Relaxed structures from a DFT study of these cases:
- a layer of atomic O on the Al-terminated θ-CuAl2(001) surface; 9.6 O atoms/nm²
- subsurface interstitial O under the Al-terminated θ-CuAl2(001) surface
- inward diffusion of O at the Al-terminated θ-CuAl2(001) surface
- outward diffusion of O at the Al-terminated θ-CuAl2(001) surface
- the transition state for diffusion of O into the Al-terminated θ-CuAl2(001) surface

They can include metastable forms, forms that only their symmetry keeps from distorting, and reference structures, such as a clean host or a free molecule. Many lattices were held, and may come from another functional. Learned potentials proposed many of the starting structures, and made any amorphous part.

A slab (48 Al, 20 Cu and 7 O atoms), relaxed in rev-vdW-DF2 with the first 24 atoms held:
75
Lattice="8.5418 0 0 0 8.5418 0 0 0 25.7" pbc="T T F"
Al 2.135 0.783 5.5
Al 5.054 2.135 5.5
Al 7.758 2.135 5.5
Al 2.135 3.488 5.5
Al 6.406 5.054 5.5
Al 0.783 6.406 5.5
Al 3.488 6.406 5.5
Al 6.406 7.758 5.5
Cu 0 0 6.717
Cu 4.271 0 6.717
Cu 0 4.271 6.717
Cu 4.271 4.271 6.717
Al 6.406 0.783 7.934
Al 0.783 2.135 7.934
Al 3.488 2.135 7.934
Al 6.406 3.488 7.934
Al 2.135 5.054 7.934
Al 5.054 6.406 7.934
Al 7.758 6.406 7.934
Al 2.135 7.758 7.934
Cu 0 0 9.15
Cu 4.271 0 9.15
Cu 0 4.271 9.15
Cu 4.271 4.271 9.15
Al 5.069 2.132 10.346
Al 2.15 3.474 10.342
Al 0.798 6.409 10.341
Al 2.136 0.738 10.367
Al 7.788 2.121 10.355
Al 6.41 5.036 10.351
Al 3.524 6.399 10.356
Al 6.412 7.747 10.35
Cu 0.036 4.272 11.543
Cu 4.285 -0.001 11.566
Cu 4.275 4.25 11.575
Cu 8.535 8.513 11.573
Al 0.816 2.115 12.741
Al 6.408 0.77 12.794
Al 3.5 2.136 12.81
Al 6.419 3.465 12.756
Al 2.166 5.066 12.805
Al 5.086 6.387 12.786
Al 7.762 6.394 12.805
Al 2.131 7.711 12.777
Cu 0.018 4.229 13.919
Cu 0.038 -0.001 14.016
Cu 4.329 4.266 14.012
Cu 4.242 8.492 13.971
Al 2.159 0.908 15.067
Al 7.609 2.109 15.062
Al 6.457 5.104 15.17
Al 6.464 7.823 15.171
Al 4.903 2.096 15.265
Al 2.235 3.694 15.253
Al 3.417 6.29 15.277
Al 0.601 6.399 15.325
Cu 8.537 4.134 16.293
Cu 4.339 8.333 16.347
Cu 0.182 0.146 16.515
Cu 4.509 4.261 16.514
Al 1.114 2.277 17.381
Al 6.624 3.213 17.614
Al 6.593 0.099 17.737
Al 2.043 7.63 17.663
Al 4.017 1.837 17.952
Al 8.177 5.817 18.061
O 3.378 0.159 18.206
O 5.863 1.682 18.405
Al 2.787 4.731 18.36
O 2.529 2.868 18.484
O 1.438 6.049 18.53
O 6.712 6.988 18.519
Al 5.518 5.588 18.583
O 6.997 4.542 18.836
O 4.021 5.406 19.401

A slab (48 Al, 20 Cu and 7 O atoms), relaxed in rev-vdW-DF2 with the first 24 atoms held:
75
Lattice="8.5418 0 0 0 8.5418 0 0 0 25.7" pbc="T T F"
Al 2.135 0.783 5.5
Al 5.054 2.135 5.5
Al 7.758 2.135 5.5
Al 2.135 3.488 5.5
Al 6.406 5.054 5.5
Al 0.783 6.406 5.5
Al 3.488 6.406 5.5
Al 6.406 7.758 5.5
Cu 0 0 6.717
Cu 4.271 0 6.717
Cu 0 4.271 6.717
Cu 4.271 4.271 6.717
Al 6.406 0.783 7.934
Al 0.783 2.135 7.934
Al 3.488 2.135 7.934
Al 6.406 3.488 7.934
Al 2.135 5.054 7.934
Al 5.054 6.406 7.934
Al 7.758 6.406 7.934
Al 2.135 7.758 7.934
Cu 0 0 9.15
Cu 4.271 0 9.15
Cu 0 4.271 9.15
Cu 4.271 4.271 9.15
Al 2.13 3.487 10.32
Al 6.406 5.052 10.323
Al 2.137 0.77 10.394
Al 5.038 2.119 10.358
Al 7.768 2.119 10.353
Al 0.774 6.415 10.354
Al 3.494 6.424 10.356
Al 6.406 7.781 10.399
Cu 4.267 4.271 11.523
Cu 8.536 4.267 11.515
Cu 0.004 8.532 11.618
Cu 4.268 8.54 11.611
Al 6.408 3.446 12.736
Al 2.117 5.085 12.746
Al 0.789 2.105 12.814
Al 3.45 2.102 12.797
Al 5.062 6.428 12.807
Al 7.735 6.413 12.82
Al 6.415 0.778 12.88
Al 2.135 7.778 12.906
Cu 4.246 4.246 13.861
Cu 8.527 4.265 13.87
Cu 4.275 0.027 14.108
Cu 8.535 8.513 14.111
Al 2.044 3.412 15.143
Al 5.032 2.129 15.198
Al 6.373 4.956 15.178
Al 0.827 6.382 15.229
Al 3.543 6.468 15.163
Al 7.804 2.08 15.269
Al 6.403 7.717 15.282
Al 2.142 0.639 15.48
Cu 4.106 4.293 16.166
Cu 8.495 4.266 16.229
Cu 0 8.394 16.683
Cu 4.441 0.045 16.76
Al 4.639 6.047 17.713
Al 6.726 1.274 17.828
Al 4.055 2.522 17.768
Al 7.813 6.338 17.783
Al 1.843 4.618 17.995
Al 2.474 7.772 18.048
O 5.702 2.707 18.524
Al 7.163 3.881 18.48
O 6.251 5.585 18.477
O 2.888 6.039 18.502
Al 1.142 1.634 18.597
O 2.402 2.945 18.572
O 0.17 4.991 18.741
O 8.051 2.262 18.823
O 1.834 0.232 19.308

A slab (48 Al, 20 Cu and 7 O atoms), relaxed in rev-vdW-DF2 with the first 24 atoms held:
75
Lattice="8.5418 0 0 0 8.5418 0 0 0 25.7" pbc="T T F"
Al 2.135 0.783 5.5
Al 5.054 2.135 5.5
Al 7.758 2.135 5.5
Al 2.135 3.488 5.5
Al 6.406 5.054 5.5
Al 0.783 6.406 5.5
Al 3.488 6.406 5.5
Al 6.406 7.758 5.5
Cu 0 0 6.717
Cu 4.271 0 6.717
Cu 0 4.271 6.717
Cu 4.271 4.271 6.717
Al 6.406 0.783 7.934
Al 0.783 2.135 7.934
Al 3.488 2.135 7.934
Al 6.406 3.488 7.934
Al 2.135 5.054 7.934
Al 5.054 6.406 7.934
Al 7.758 6.406 7.934
Al 2.135 7.758 7.934
Cu 0 0 9.15
Cu 4.271 0 9.15
Cu 0 4.271 9.15
Cu 4.271 4.271 9.15
Al 5.061 2.12 10.35
Al 2.15 3.474 10.339
Al 6.418 5.035 10.347
Al 0.808 6.407 10.338
Al 2.137 0.747 10.358
Al 7.798 2.135 10.354
Al 3.516 6.392 10.367
Al 6.407 7.746 10.354
Cu 4.289 4.229 11.572
Cu 0.043 4.278 11.553
Cu 4.285 8.536 11.564
Cu 8.535 8.516 11.563
Al 0.839 2.117 12.737
Al 6.453 3.472 12.748
Al 6.403 0.787 12.767
Al 3.477 2.111 12.817
Al 2.191 5.034 12.826
Al 5.077 6.375 12.775
Al 7.774 6.384 12.796
Al 2.136 7.721 12.767
Cu 0.035 0.021 13.981
Cu 0.06 4.219 13.965
Cu 4.357 4.215 14.001
Cu 4.238 8.484 13.971
Al 7.616 2.153 15.016
Al 6.524 5.116 15.143
Al 0.777 6.427 15.133
Al 6.413 7.802 15.109
Al 3.498 6.274 15.182
Al 2.108 0.827 15.29
Al 4.816 1.987 15.29
Al 2.248 3.646 15.323
Cu 8.467 0.205 16.445
Cu 0.055 4.325 16.41
Cu 4.233 8.285 16.403
Cu 4.635 4.131 16.459
Al 6.546 2.994 17.634
Al 8.211 6.537 17.61
Al 6.315 0.096 17.737
Al 5.096 6.162 17.659
Al 3.815 1.791 18.011
Al 2.429 4.843 17.983
Al 1.09 1.888 18.052
Al 2.626 7.531 18.187
O 8.22 2.973 18.25
O 1.26 6.308 18.44
O 6.591 6.892 18.433
O 5.625 1.632 18.542
O 2.507 3.094 18.465
O 3.647 6.068 18.734
O 2.429 0.68 18.755

A slab (48 Al, 20 Cu and 7 O atoms), relaxed in rev-vdW-DF2 with the first 24 atoms held:
75
Lattice="8.5418 0 0 0 8.5418 0 0 0 25.7" pbc="T T F"
Al 2.135 0.783 5.5
Al 5.054 2.135 5.5
Al 7.758 2.135 5.5
Al 2.135 3.488 5.5
Al 6.406 5.054 5.5
Al 0.783 6.406 5.5
Al 3.488 6.406 5.5
Al 6.406 7.758 5.5
Cu 0 0 6.717
Cu 4.271 0 6.717
Cu 0 4.271 6.717
Cu 4.271 4.271 6.717
Al 6.406 0.783 7.934
Al 0.783 2.135 7.934
Al 3.488 2.135 7.934
Al 6.406 3.488 7.934
Al 2.135 5.054 7.934
Al 5.054 6.406 7.934
Al 7.758 6.406 7.934
Al 2.135 7.758 7.934
Cu 0 0 9.15
Cu 4.271 0 9.15
Cu 0 4.271 9.15
Cu 4.271 4.271 9.15
Al 2.139 0.76 10.343
Al 5.059 2.126 10.345
Al 2.13 3.476 10.341
Al 3.495 6.399 10.339
Al 6.412 7.746 10.345
Al 7.788 2.139 10.356
Al 6.411 5.024 10.361
Al 0.79 6.405 10.354
Cu 4.261 4.246 11.543
Cu 0.015 4.276 11.572
Cu 4.291 8.539 11.551
Cu 8.534 8.541 11.565
Al 5.072 6.391 12.74
Al 6.41 0.797 12.801
Al 0.805 2.145 12.787
Al 3.46 2.118 12.785
Al 6.412 3.454 12.779
Al 2.131 5.044 12.804
Al 7.759 6.415 12.781
Al 2.137 7.735 12.76
Cu 4.284 4.244 13.933
Cu 4.266 8.5 13.943
Cu 0.04 0.028 13.98
Cu 8.51 4.242 14.005
Al 6.375 5.27 15.039
Al 3.393 6.346 15.101
Al 2.184 0.916 15.214
Al 4.896 2.039 15.227
Al 7.762 2.116 15.25
Al 0.687 6.404 15.159
Al 6.482 8.012 15.32
Al 2.127 3.728 15.353
Cu 4.427 4.248 16.333
Cu 4.202 8.314 16.345
Cu 0.208 0.072 16.435
Cu 8.311 4.284 16.449
Al 6.33 3.172 17.418
Al 5.346 6.358 17.573
Al 8.403 6.393 17.721
Al 3.944 1.584 18.042
Al 2.683 4.621 18.066
Al 2.837 7.323 18.216
Al 7.112 0.412 18.358
Al 1.294 1.421 18.537
O 5.748 1.692 18.466
O 1.502 6.071 18.472
O 6.824 7.081 18.485
O 2.534 2.84 18.555
O 3.951 5.939 18.695
O 2.761 0.4 18.971
O 8.35 1.144 19.363

A slab (48 Al, 20 Cu and 7 O atoms), relaxed in rev-vdW-DF2 with the first 24 atoms held:
75
Lattice="8.5418 0 0 0 8.5418 0 0 0 25.7" pbc="T T F"
Al 2.135 0.783 5.5
Al 5.054 2.135 5.5
Al 7.758 2.135 5.5
Al 2.135 3.488 5.5
Al 6.406 5.054 5.5
Al 0.783 6.406 5.5
Al 3.488 6.406 5.5
Al 6.406 7.758 5.5
Cu 0 0 6.717
Cu 4.271 0 6.717
Cu 0 4.271 6.717
Cu 4.271 4.271 6.717
Al 6.406 0.783 7.934
Al 0.783 2.135 7.934
Al 3.488 2.135 7.934
Al 6.406 3.488 7.934
Al 2.135 5.054 7.934
Al 5.054 6.406 7.934
Al 7.758 6.406 7.934
Al 2.135 7.758 7.934
Cu 0 0 9.15
Cu 4.271 0 9.15
Cu 0 4.271 9.15
Cu 4.271 4.271 9.15
Al 5.057 2.129 10.327
Al 2.124 3.493 10.348
Al 6.414 5.046 10.346
Al 3.504 6.408 10.341
Al 2.134 0.763 10.357
Al 7.789 2.133 10.368
Al 0.788 6.407 10.364
Al 6.418 7.761 10.351
Cu 4.267 4.255 11.531
Cu 4.281 0.001 11.55
Cu 8.536 4.274 11.575
Cu 0.002 8.537 11.57
Al 6.416 0.814 12.783
Al 0.784 2.14 12.813
Al 3.459 2.122 12.776
Al 6.403 3.485 12.805
Al 2.105 5.047 12.804
Al 5.066 6.394 12.793
Al 7.735 6.408 12.807
Al 2.124 7.744 12.784
Cu 4.252 0.009 13.936
Cu 4.251 4.238 13.889
Cu 0.035 0.049 14.022
Cu 8.513 4.23 14.026
Al 3.352 6.398 15.128
Al 6.465 7.776 15.059
Al 7.634 2.131 15.185
Al 6.385 5.03 15.242
Al 0.643 6.39 15.158
Al 2.162 0.761 15.283
Al 4.83 2.09 15.34
Al 2.093 3.601 15.3
Cu 4.25 4.346 16.229
Cu 4.362 8.311 16.314
Cu 0.078 0.098 16.579
Cu 8.447 4.154 16.559
Al 0.008 6.361 17.74
Al 6.412 8.155 17.716
Al 7.23 2.546 18.148
Al 2.694 4.781 18.093
Al 1.642 1.635 18.209
Al 5.577 5.207 18.158
Al 3.203 7.425 18.267
Al 4.44 2.07 18.398
O 1.679 6.313 18.466
O 6.836 6.501 18.482
O 6.082 1.13 18.616
O 2.801 3.053 18.658
O 5.736 3.509 18.745
O 3.109 0.617 18.834
O 4.052 5.882 18.855

A slab (48 Al, 20 Cu and 7 O atoms), relaxed in rev-vdW-DF2 with the first 24 atoms held:
75
Lattice="8.5418 0 0 0 8.5418 0 0 0 25.7" pbc="T T F"
Al 2.135 0.783 5.5
Al 5.054 2.135 5.5
Al 7.758 2.135 5.5
Al 2.135 3.488 5.5
Al 6.406 5.054 5.5
Al 0.783 6.406 5.5
Al 3.488 6.406 5.5
Al 6.406 7.758 5.5
Cu 0 0 6.717
Cu 4.271 0 6.717
Cu 0 4.271 6.717
Cu 4.271 4.271 6.717
Al 6.406 0.783 7.934
Al 0.783 2.135 7.934
Al 3.488 2.135 7.934
Al 6.406 3.488 7.934
Al 2.135 5.054 7.934
Al 5.054 6.406 7.934
Al 7.758 6.406 7.934
Al 2.135 7.758 7.934
Cu 0 0 9.15
Cu 4.271 0 9.15
Cu 0 4.271 9.15
Cu 4.271 4.271 9.15
Al 2.137 0.764 10.342
Al 5.058 2.128 10.348
Al 7.788 2.139 10.349
Al 2.129 3.492 10.348
Al 0.785 6.403 10.349
Al 3.498 6.397 10.347
Al 6.411 7.761 10.345
Al 6.406 5.045 10.355
Cu 4.265 4.243 11.56
Cu 0 4.278 11.574
Cu 0.006 8.533 11.557
Cu 4.272 8.536 11.55
Al 6.407 0.806 12.762
Al 0.784 2.145 12.783
Al 3.43 2.112 12.802
Al 6.403 3.464 12.785
Al 2.129 5.04 12.814
Al 5.067 6.37 12.791
Al 7.76 6.399 12.783
Al 2.139 7.734 12.781
Cu 4.257 8.517 13.942
Cu 0.03 0.032 13.966
Cu 4.244 4.225 13.969
Cu 8.54 4.247 14.017
Al 6.444 7.721 15.028
Al 4.967 2.078 15.213
Al 7.706 2.162 15.179
Al 6.363 4.985 15.187
Al 3.413 6.331 15.16
Al 0.704 6.409 15.154
Al 2.203 0.673 15.332
Al 2.106 3.528 15.345
Cu 4.408 8.349 16.348
Cu 8.534 0.124 16.402
Cu 4.296 4.196 16.417
Cu 8.418 4.276 16.503
Al 5.327 6.144 17.585
Al 6.488 0.056 17.691
Al 8.466 6.462 17.712
Al 4.329 2.079 17.969
Al 7.683 2.497 18.053
Al 2.935 7.717 18.189
Al 2.822 5.021 18.254
O 6.803 6.884 18.409
O 6.06 1.682 18.511
O 1.577 6.443 18.494
O 4.001 6.328 18.815
O 3.028 0.847 18.935
O 3 3.423 19.081
Al 1.865 2.121 19.256
O 0.199 2.183 19.419

A slab (48 Al, 20 Cu and 7 O atoms), relaxed in rev-vdW-DF2 with the first 24 atoms held:
75
Lattice="8.5418 0 0 0 8.5418 0 0 0 25.7" pbc="T T F"
Al 2.135 0.783 5.5
Al 5.054 2.135 5.5
Al 7.758 2.135 5.5
Al 2.135 3.488 5.5
Al 6.406 5.054 5.5
Al 0.783 6.406 5.5
Al 3.488 6.406 5.5
Al 6.406 7.758 5.5
Cu 0 0 6.717
Cu 4.271 0 6.717
Cu 0 4.271 6.717
Cu 4.271 4.271 6.717
Al 6.406 0.783 7.934
Al 0.783 2.135 7.934
Al 3.488 2.135 7.934
Al 6.406 3.488 7.934
Al 2.135 5.054 7.934
Al 5.054 6.406 7.934
Al 7.758 6.406 7.934
Al 2.135 7.758 7.934
Cu 0 0 9.15
Cu 4.271 0 9.15
Cu 0 4.271 9.15
Cu 4.271 4.271 9.15
Al 2.142 0.754 10.345
Al 5.065 2.132 10.346
Al 0.798 6.397 10.349
Al 6.415 7.742 10.332
Al 7.801 2.136 10.365
Al 2.137 3.482 10.352
Al 6.416 5.026 10.368
Al 3.507 6.396 10.358
Cu 4.297 0.003 11.555
Cu 4.274 4.24 11.565
Cu 0.025 4.279 11.582
Cu 0.009 8.523 11.553
Al 6.425 0.789 12.766
Al 0.826 2.147 12.77
Al 3.479 2.125 12.802
Al 6.429 3.478 12.778
Al 2.151 5.043 12.831
Al 5.082 6.386 12.77
Al 7.777 6.397 12.813
Al 2.163 7.723 12.764
Cu 0.049 0.041 13.947
Cu 0.023 4.232 14.046
Cu 4.299 4.258 13.978
Cu 4.295 8.512 13.954
Al 7.636 2.122 15.094
Al 6.447 5.144 15.121
Al 2.225 0.797 15.192
Al 0.746 6.367 15.161
Al 3.457 6.383 15.178
Al 6.466 7.842 15.172
Al 4.854 2.1 15.254
Al 2.156 3.611 15.365
Cu 0.123 8.506 16.317
Cu 4.394 4.292 16.416
Cu 4.38 8.404 16.389
Cu 8.493 4.006 16.587
Al 6.352 3.279 17.478
Al 5.158 6.325 17.62
Al 8.224 6.253 17.652
Al 6.565 0.316 17.919
Al 1.101 1.991 18.016
Al 3.828 1.97 17.987
Al 2.566 4.921 18.08
Al 2.648 7.606 18.078
O 8.255 0.867 18.201
O 1.334 6.325 18.406
O 6.703 7.007 18.393
O 5.631 1.846 18.5
O 2.484 0.778 18.567
O 2.482 3.198 18.632
O 3.737 6.247 18.751

A slab (48 Al, 20 Cu and 7 O atoms), relaxed in rev-vdW-DF2 with the first 24 atoms held:
75
Lattice="8.5418 0 0 0 8.5418 0 0 0 25.7" pbc="T T F"
Al 2.135 0.783 5.5
Al 5.054 2.135 5.5
Al 7.758 2.135 5.5
Al 2.135 3.488 5.5
Al 6.406 5.054 5.5
Al 0.783 6.406 5.5
Al 3.488 6.406 5.5
Al 6.406 7.758 5.5
Cu 0 0 6.717
Cu 4.271 0 6.717
Cu 0 4.271 6.717
Cu 4.271 4.271 6.717
Al 6.406 0.783 7.934
Al 0.783 2.135 7.934
Al 3.488 2.135 7.934
Al 6.406 3.488 7.934
Al 2.135 5.054 7.934
Al 5.054 6.406 7.934
Al 7.758 6.406 7.934
Al 2.135 7.758 7.934
Cu 0 0 9.15
Cu 4.271 0 9.15
Cu 0 4.271 9.15
Cu 4.271 4.271 9.15
Al 2.124 3.468 10.342
Al 3.489 6.402 10.318
Al 2.149 0.755 10.37
Al 5.049 2.117 10.355
Al 7.799 2.135 10.38
Al 6.405 5.016 10.351
Al 0.783 6.413 10.367
Al 6.429 7.748 10.355
Cu 4.259 4.227 11.531
Cu 0.013 0.007 11.602
Cu 8.533 4.288 11.571
Cu 4.313 8.526 11.572
Al 5.099 6.362 12.647
Al 6.392 3.48 12.746
Al 2.108 5.032 12.682
Al 2.163 7.782 12.734
Al 6.43 0.808 12.76
Al 3.49 2.052 12.798
Al 0.858 2.192 12.766
Al 7.787 6.458 12.813
Cu 4.221 4.184 13.926
Cu 8.474 4.276 14.014
Cu 4.334 8.452 14.03
Cu 0.178 0.13 14.069
Al 3.202 6.306 14.815
Al 6.329 5.333 15.018
Al 7.585 2.18 15.086
Al 6.586 8.062 15.165
Al 4.66 2.087 15.303
Al 0.526 6.443 15.276
Al 2.045 3.999 15.419
Al 2.39 0.179 15.719
Cu 4.368 4.495 16.311
Cu 4.675 7.263 16.435
Cu 8.33 4.231 16.541
Cu 0.088 0.178 16.606
O 3.398 1.461 16.564
Al 6.278 3.045 17.345
Al 1.015 2.305 17.517
Al 6.433 8.446 17.819
Al 0.08 6.418 17.86
Al 5.606 5.647 18.108
Al 2.821 4.565 18.238
O 5.611 1.57 18.319
Al 3.756 1.516 18.355
O 1.723 6.053 18.574
O 6.968 6.764 18.649
Al 3.232 7.124 18.597
O 2.479 2.834 18.669
O 4.111 5.597 19.162
O 3.251 0.148 19.272

A slab (48 Al, 20 Cu and 7 O atoms), relaxed in rev-vdW-DF2 with the first 24 atoms held:
75
Lattice="8.5418 0 0 0 8.5418 0 0 0 25.7" pbc="T T F"
Al 2.135 0.783 5.5
Al 5.054 2.135 5.5
Al 7.758 2.135 5.5
Al 2.135 3.488 5.5
Al 6.406 5.054 5.5
Al 0.783 6.406 5.5
Al 3.488 6.406 5.5
Al 6.406 7.758 5.5
Cu 0 0 6.717
Cu 4.271 0 6.717
Cu 0 4.271 6.717
Cu 4.271 4.271 6.717
Al 6.406 0.783 7.934
Al 0.783 2.135 7.934
Al 3.488 2.135 7.934
Al 6.406 3.488 7.934
Al 2.135 5.054 7.934
Al 5.054 6.406 7.934
Al 7.758 6.406 7.934
Al 2.135 7.758 7.934
Cu 0 0 9.15
Cu 4.271 0 9.15
Cu 0 4.271 9.15
Cu 4.271 4.271 9.15
Al 5.071 2.132 10.317
Al 7.773 2.128 10.344
Al 2.15 3.49 10.335
Al 6.431 5.048 10.348
Al 3.503 6.414 10.349
Al 2.129 0.744 10.358
Al 0.786 6.412 10.352
Al 6.408 7.755 10.353
Cu 4.294 4.273 11.544
Cu 4.284 0.015 11.571
Cu 0.045 4.29 11.564
Cu 8.52 8.527 11.606
Al 0.77 2.138 12.647
Al 3.496 2.159 12.709
Al 6.457 3.46 12.73
Al 6.383 0.795 12.811
Al 2.183 5.088 12.799
Al 5.092 6.427 12.756
Al 7.799 6.399 12.788
Al 2.116 7.737 12.789
Cu 4.345 4.247 13.932
Cu 4.195 0.027 14.007
Cu 0.086 4.212 14.008
Cu 8.502 8.527 14.12
Al 1.972 1.289 14.833
Al 7.614 2.111 15.045
Al 6.552 5.167 14.961
Al 3.458 6.454 15.156
Al 6.271 7.855 15.174
Al 0.653 6.41 15.266
Al 4.719 2.082 15.366
Al 2.292 4.022 15.407
Cu 4.673 4.398 16.316
Cu 3.369 0.131 16.404
Cu 0.032 4.164 16.545
Cu 0.758 0.05 16.767
O 5.899 7.813 16.953
Al 6.54 3.043 17.34
Al 1.493 2.322 17.465
Al 5.841 6.125 17.746
Al 0.293 6.254 17.916
Al 7.152 0.07 18.014
Al 3.112 4.71 18.173
Al 4.198 1.519 18.403
O 6.093 1.6 18.435
O 2.932 2.918 18.596
Al 3.134 7.392 18.596
O 1.883 6.023 18.738
O 4.342 6.007 18.74
O 7.286 6.783 18.712
O 3.687 0.234 19.464

A slab (48 Al, 20 Cu and 7 O atoms), relaxed in rev-vdW-DF2 with the first 24 atoms held:
75
Lattice="8.5418 0 0 0 8.5418 0 0 0 25.7" pbc="T T F"
Al 2.135 0.783 5.5
Al 5.054 2.135 5.5
Al 7.758 2.135 5.5
Al 2.135 3.488 5.5
Al 6.406 5.054 5.5
Al 0.783 6.406 5.5
Al 3.488 6.406 5.5
Al 6.406 7.758 5.5
Cu 0 0 6.717
Cu 4.271 0 6.717
Cu 0 4.271 6.717
Cu 4.271 4.271 6.717
Al 6.406 0.783 7.934
Al 0.783 2.135 7.934
Al 3.488 2.135 7.934
Al 6.406 3.488 7.934
Al 2.135 5.054 7.934
Al 5.054 6.406 7.934
Al 7.758 6.406 7.934
Al 2.135 7.758 7.934
Cu 0 0 9.15
Cu 4.271 0 9.15
Cu 0 4.271 9.15
Cu 4.271 4.271 9.15
Al 7.774 2.133 10.34
Al 6.407 5.06 10.335
Al 2.126 0.752 10.378
Al 5.011 2.123 10.351
Al 2.127 3.489 10.353
Al 0.789 6.415 10.363
Al 3.495 6.404 10.355
Al 6.403 7.769 10.365
Cu 0 4.265 11.54
Cu 8.522 0.013 11.577
Cu 4.25 4.262 11.558
Cu 4.259 8.53 11.591
Al 6.392 3.442 12.618
Al 7.748 6.413 12.708
Al 6.383 0.731 12.773
Al 3.452 2.103 12.772
Al 0.816 2.154 12.775
Al 2.105 5.092 12.759
Al 5.06 6.39 12.77
Al 2.096 7.793 12.818
Cu 0.003 4.261 13.987
Cu 4.219 4.259 13.951
Cu 4.264 8.483 14.03
Cu 8.519 0.114 14.054
Al 7.339 2.29 14.882
Al 6.408 5.055 14.977
Al 0.593 6.447 15.067
Al 3.325 6.374 15.165
Al 2.054 3.7 15.325
Al 1.988 0.632 15.411
Al 4.482 2.089 15.354
Al 6.489 8.094 15.372
O 7.292 6.404 15.98
Cu 4.372 4.354 16.367
Cu 4.164 8.371 16.464
Cu 8.226 0.915 16.692
Cu 8.505 3.588 16.775
Al 6.223 3.157 17.477
Al 7.668 5.837 17.739
Al 4.717 6.305 17.755
Al 6.239 0.163 17.947
Al 2.133 4.801 17.903
Al 2.185 7.595 18
Al 3.748 1.768 18.144
O 0.819 6.344 18.067
Al 1.113 1.948 18.337
O 6.322 6.856 18.504
O 5.539 1.793 18.623
O 2.527 3.126 18.637
O 3.177 6.162 18.683
O 2.35 0.655 18.846

A slab (48 Al, 20 Cu and 7 O atoms), relaxed in rev-vdW-DF2 with the first 24 atoms held:
75
Lattice="8.5418 0 0 0 8.5418 0 0 0 25.7" pbc="T T F"
Al 2.135 0.783 5.5
Al 5.054 2.135 5.5
Al 7.758 2.135 5.5
Al 2.135 3.488 5.5
Al 6.406 5.054 5.5
Al 0.783 6.406 5.5
Al 3.488 6.406 5.5
Al 6.406 7.758 5.5
Cu 0 0 6.717
Cu 4.271 0 6.717
Cu 0 4.271 6.717
Cu 4.271 4.271 6.717
Al 6.406 0.783 7.934
Al 0.783 2.135 7.934
Al 3.488 2.135 7.934
Al 6.406 3.488 7.934
Al 2.135 5.054 7.934
Al 5.054 6.406 7.934
Al 7.758 6.406 7.934
Al 2.135 7.758 7.934
Cu 0 0 9.15
Cu 4.271 0 9.15
Cu 0 4.271 9.15
Cu 4.271 4.271 9.15
Al 3.504 6.393 10.344
Al 6.412 7.748 10.347
Al 2.133 0.753 10.356
Al 5.046 2.129 10.354
Al 7.793 2.139 10.367
Al 2.137 3.489 10.364
Al 6.411 5.029 10.37
Al 0.787 6.404 10.352
Cu 4.281 8.53 11.548
Cu 4.273 4.247 11.561
Cu 0.012 4.278 11.575
Cu 8.534 8.534 11.564
Al 2.126 7.729 12.737
Al 6.406 0.788 12.756
Al 0.817 2.138 12.755
Al 3.455 2.119 12.753
Al 6.418 3.482 12.781
Al 2.14 5.028 12.807
Al 5.062 6.375 12.773
Al 7.768 6.402 12.807
Cu 4.232 8.527 13.938
Cu 0.047 0.048 13.994
Cu 0.035 4.229 14.029
Cu 4.255 4.205 13.984
Al 7.668 2.156 15.088
Al 6.429 5.129 15.094
Al 3.43 6.309 15.143
Al 6.442 7.804 15.082
Al 4.98 2.05 15.176
Al 0.696 6.415 15.199
Al 2.144 0.495 15.317
Al 2.132 3.783 15.408
O 2.134 2.113 16.2
Cu 4.34 8.292 16.319
Cu 4.489 4.197 16.419
Cu 8.419 0.107 16.473
Cu 8.418 4.294 16.549
Al 6.469 3.135 17.438
Al 5.056 6.231 17.627
Al 6.322 0.17 17.744
Al 8.132 6.482 17.702
Al 1.221 2.005 17.84
Al 3.865 2.08 17.976
Al 2.321 4.982 18.069
Al 2.545 7.664 18.061
O 5.692 1.762 18.478
O 1.198 6.446 18.515
O 6.526 6.947 18.467
O 2.575 0.835 18.573
O 2.467 3.271 18.594
O 3.585 6.228 18.661

A slab (48 Al, 20 Cu and 7 O atoms), relaxed in rev-vdW-DF2 with the first 24 atoms held:
75
Lattice="8.5418 0 0 0 8.5418 0 0 0 25.7" pbc="T T F"
Al 2.135 0.783 5.5
Al 5.054 2.135 5.5
Al 7.758 2.135 5.5
Al 2.135 3.488 5.5
Al 6.406 5.054 5.5
Al 0.783 6.406 5.5
Al 3.488 6.406 5.5
Al 6.406 7.758 5.5
Cu 0 0 6.717
Cu 4.271 0 6.717
Cu 0 4.271 6.717
Cu 4.271 4.271 6.717
Al 6.406 0.783 7.934
Al 0.783 2.135 7.934
Al 3.488 2.135 7.934
Al 6.406 3.488 7.934
Al 2.135 5.054 7.934
Al 5.054 6.406 7.934
Al 7.758 6.406 7.934
Al 2.135 7.758 7.934
Cu 0 0 9.15
Cu 4.271 0 9.15
Cu 0 4.271 9.15
Cu 4.271 4.271 9.15
Al 5.073 2.133 10.306
Al 2.135 3.489 10.338
Al 6.412 5.06 10.337
Al 3.476 6.409 10.33
Al 2.132 0.748 10.376
Al 7.785 2.13 10.354
Al 0.782 6.42 10.361
Al 6.416 7.809 10.368
Cu 4.269 4.268 11.532
Cu 0.009 0.019 11.637
Cu 4.265 0.021 11.58
Cu 0.021 4.278 11.566
Al 5.101 6.426 12.644
Al 0.735 2.173 12.747
Al 3.457 2.153 12.666
Al 6.423 3.443 12.738
Al 7.772 6.43 12.726
Al 6.394 0.801 12.841
Al 2.163 5.08 12.796
Al 2.12 7.752 12.903
Cu 4.284 4.212 13.957
Cu 0.057 4.284 14.021
Cu 4.206 0.05 14.05
Cu 0.021 0.098 14.173
Al 6.4 5.234 14.854
Al 2.102 1.631 15.009
Al 4.936 2.124 15.142
Al 3.782 6.268 15.058
Al 7.761 2.221 15.236
Al 0.435 6.447 15.18
Al 6.31 7.952 15.233
Al 2.154 4.187 15.609
Cu 2.299 7.915 15.653
Cu 8.255 4.572 16.598
Cu 6.088 3.546 16.679
Cu 0.552 0.513 16.836
O 5.946 7.844 17.019
Al 6.203 6.009 17.594
Al 3.399 7.506 17.83
Al 0.525 6.601 17.862
Al 8.048 2.487 18.03
Al 3.122 4.825 18.014
Al 2.183 1.836 18.191
Al 4.892 2.062 18.215
O 4.504 6.029 18.195
Al 7.177 8.504 18.16
O 3.664 0.666 18.438
O 2.125 6.309 18.603
O 3.422 3.158 18.693
O 7.453 6.79 18.765
O 6.537 1.5 18.862
